Relaxed surfaces of LiHo3Se4 (I4/mmm)

Miller indices refer to the conventional cell with roughly a = 5.7 Å, c = 11.4 Å. A slab's termination, or an adsorbate's site, needn't be the most stable one. Unless it was free, the lattice is the bulk crystal's, which may come from another functional.

A (001) slab (9 Ho, 3 Li and 12 Se atoms), relaxed in r2SCAN with the first 8 atoms held:
24
Lattice="5.668 0 0 0 5.668 0 0 0 29.5969" pbc="T T F"
Se 2.834 2.834 13.345
Ho 2.834 0 13.415
Ho 0 2.834 13.415
Se 0 0 13.485
Li 0 0 16.252
Se 2.834 0 16.252
Se 0 2.834 16.252
Ho 2.834 2.834 16.252
Se 0 0 7.513
Se 2.834 2.834 7.57
Ho 2.834 0 7.929
Ho 0 2.834 7.929
Li 2.834 2.834 10.433
Ho 0 0 10.489
Se 2.834 0 10.618
Se 0 2.834 10.618
Se 0 0 18.981
Ho 2.834 0 19.114
Ho 0 2.834 19.114
Se 2.834 2.834 19.141
Ho 0 0 21.757
Li 2.834 2.834 21.848
Se 2.834 0 21.982
Se 0 2.834 21.982

A (301) slab (36 Ho, 12 Li and 48 Se atoms), relaxed in r2SCAN:
96
Lattice="5.668 0 0 0 34.5167 0 0 0 26.5222" pbc="T T F"
Se 2.834 0.192 7.585
Li 0 0.368 7.847
Se 0 2.966 7.961
Se 2.834 20.092 7.965
Ho 2.834 2.837 8.279
Se 2.834 5.717 8.446
Ho 0 20.261 8.361
Se 0 22.967 8.482
Ho 0 5.652 8.845
Ho 2.834 22.821 8.821
Se 0 8.493 8.937
Se 2.834 25.701 8.934
Ho 2.834 8.461 9.275
Ho 0 25.688 9.264
Se 2.834 11.237 9.47
Se 0 28.468 9.461
Li 0 11.187 9.741
Li 2.834 28.408 9.703
Se 0 14.009 9.908
Se 2.834 31.186 9.901
Ho 2.834 13.932 10.226
Ho 0 31.164 10.191
Ho 2.834 34.028 10.264
Se 2.834 16.745 10.38
Se 0 34.02 10.366
Ho 0 16.75 10.663
Ho 0 2.36 10.902
Se 2.834 2.396 10.938
Ho 2.834 19.558 10.861
Se 0 19.668 10.972
Li 2.834 5.152 11.415
Se 0 5.138 11.46
Li 0 22.371 11.504
Se 2.834 22.369 11.459
Ho 0 7.944 11.869
Se 2.834 7.866 11.884
Se 0 25.109 11.882
Ho 2.834 25.188 11.863
Ho 2.834 10.764 12.3
Ho 0 28.005 12.292
Se 2.834 27.974 12.332
Se 0 10.732 12.366
Ho 0 13.511 12.807
Ho 2.834 30.77 12.807
Se 2.834 13.617 12.887
Se 0 30.867 12.866
Se 2.834 33.588 13.145
Li 2.834 16.339 13.205
Li 0 33.575 13.318
Se 0 16.325 13.377
Se 0 1.779 13.635
Ho 2.834 1.886 13.715
Se 2.834 19.047 13.656
Ho 0 19.144 13.715
Ho 0 4.633 14.222
Se 2.834 4.664 14.156
Se 0 21.94 14.19
Ho 2.834 21.908 14.23
Se 0 7.531 14.638
Se 2.834 24.805 14.641
Ho 2.834 7.453 14.653
Ho 0 24.725 14.66
Li 2.834 27.542 15.018
Li 0 10.245 15.107
Se 2.834 10.259 15.062
Se 0 27.544 15.063
Se 2.834 30.246 15.55
Se 0 13.001 15.585
Ho 2.834 13.037 15.62
Ho 0 30.356 15.661
Ho 2.834 33.164 15.859
Se 0 33.168 16.142
Se 2.834 15.894 16.156
Ho 0 1.465 16.296
Ho 0 15.885 16.259
Ho 2.834 18.75 16.331
Se 2.834 1.388 16.614
Se 0 18.727 16.621
Li 2.834 4.21 16.781
Li 0 21.505 16.819
Se 0 4.16 17.053
Se 2.834 21.446 17.061
Ho 0 6.936 17.247
Ho 2.834 24.225 17.258
Se 2.834 6.904 17.585
Se 0 24.213 17.588
Ho 2.834 9.744 17.677
Ho 0 27.093 17.702
Se 2.834 26.947 18.04
Se 0 9.68 18.076
Ho 0 12.56 18.243
Ho 2.834 29.652 18.162
Se 2.834 12.431 18.561
Se 0 29.822 18.558
Li 2.834 15.028 18.675
Se 0 15.205 18.937

A (301) slab (18 Ho, 6 Li and 24 Se atoms), relaxed in r2SCAN with the first 20 atoms held:
48
Lattice="5.668 0 0 -2.834 17.2584 0 0 0 26.0678" pbc="T T F"
Ho 0 2.333 10.931
Se 2.834 2.403 10.943
Se 0 5.132 11.397
Li 2.834 5.132 11.397
Ho 0 7.931 11.863
Se 2.834 7.862 11.852
Se 0 10.73 12.329
Ho 2.834 10.73 12.329
Ho 0 13.529 12.795
Se 2.834 13.598 12.807
Se 0 16.328 13.261
Li 2.834 16.328 13.261
Se 0 1.799 13.716
Ho 2.834 1.868 13.727
Ho 0 4.667 14.193
Se 2.834 4.667 14.193
Se 0 7.535 14.67
Ho 2.834 7.466 14.659
Li 0 10.265 15.125
Se 2.834 10.265 15.125
Se 2.834 0.144 7.638
Li 0 0.337 7.886
Se 0 2.923 7.98
Ho 2.834 2.798 8.282
Se 2.834 5.69 8.401
Ho 0 5.638 8.791
Se 0 8.475 8.924
Ho 2.834 8.435 9.241
Se 2.834 11.203 9.482
Li 0 11.17 9.719
Se 0 13.937 9.893
Ho 2.834 13.909 10.15
Ho 0 16.77 10.335
Se 2.834 16.756 10.422
Se 0 12.974 15.535
Ho 2.834 13.1 15.642
Ho 0 15.882 15.96
Se 2.834 15.905 16.178
Ho 0 1.465 16.36
Se 2.834 1.393 16.651
Li 2.834 4.244 16.813
Se 0 4.18 17.047
Ho 0 6.953 17.277
Se 2.834 6.943 17.596
Ho 2.834 9.827 17.751
Se 0 9.691 18.069
Ho 0 12.414 18.155
Se 2.834 12.57 18.551

A (101) slab (9 Ho, 3 Li and 12 Se atoms), relaxed in r2SCAN with the first 8 atoms held:
24
Lattice="5.668 0 0 -2.834 6.343 0 0 0 29.3162" pbc="T T F"
Se 0 3.811 12.741
Li 2.834 3.811 12.741
Ho 2.834 0.006 14.009
Se 2.834 6.286 13.977
Ho 0 2.544 15.276
Se 2.834 2.544 15.276
Ho 2.834 5.083 16.544
Se 0 5.146 16.575
Se 2.834 0.07 7.672
Li 0 0.174 7.947
Se 0 2.557 8.855
Ho 2.834 2.416 9.061
Ho 0 5.089 10.093
Se 2.834 5.05 10.188
Ho 0 1.275 11.464
Se 2.834 1.297 11.526
Se 0 1.288 17.781
Li 2.834 1.27 17.799
Se 2.834 3.769 19.004
Ho 0 3.807 19.164
Ho 0 0.104 20.241
Se 0 6.33 20.391
Ho 2.834 2.483 21.361
Se 0 2.499 21.778

A (101) slab (18 Ho, 6 Li and 24 Se atoms), relaxed in r2SCAN:
48
Lattice="5.668 0 0 0 12.686 0 0 0 30.5525" pbc="T T F"
Se 2.834 0.115 7.64
Li 0 0.241 7.942
Se 0 2.662 8.81
Se 2.834 8.842 8.794
Ho 2.834 2.447 9.067
Ho 0 8.911 9.182
Ho 2.834 11.416 10.031
Se 2.834 5.059 10.136
Se 0 11.436 10.188
Ho 0 5.009 10.355
Ho 0 1.312 11.445
Ho 2.834 7.597 11.381
Se 2.834 1.292 11.518
Se 0 7.674 11.553
Li 2.834 3.843 12.7
Se 2.834 10.161 12.693
Se 0 3.799 12.798
Li 0 10.142 12.817
Ho 2.834 0.014 14.015
Ho 0 6.342 13.988
Se 2.834 6.288 13.957
Se 0 12.639 13.98
Ho 0 2.541 15.3
Se 2.834 2.548 15.261
Se 0 8.884 15.292
Ho 2.834 8.891 15.253
Ho 0 11.418 16.538
Se 0 5.144 16.595
Ho 2.834 5.09 16.564
Se 2.834 11.479 16.572
Li 2.834 1.29 17.735
Se 2.834 7.632 17.755
Se 0 1.271 17.859
Li 0 7.588 17.853
Se 2.834 3.758 18.999
Se 0 10.139 19.034
Ho 2.834 10.12 19.108
Ho 0 3.834 19.171
Ho 2.834 6.423 20.198
Se 0 6.373 20.417
Se 2.834 12.682 20.365
Ho 0 0.016 20.522
Ho 2.834 2.521 21.371
Ho 0 8.984 21.486
Se 2.834 8.769 21.743
Se 0 2.59 21.758
Li 2.834 11.191 22.61
Se 0 11.316 22.912
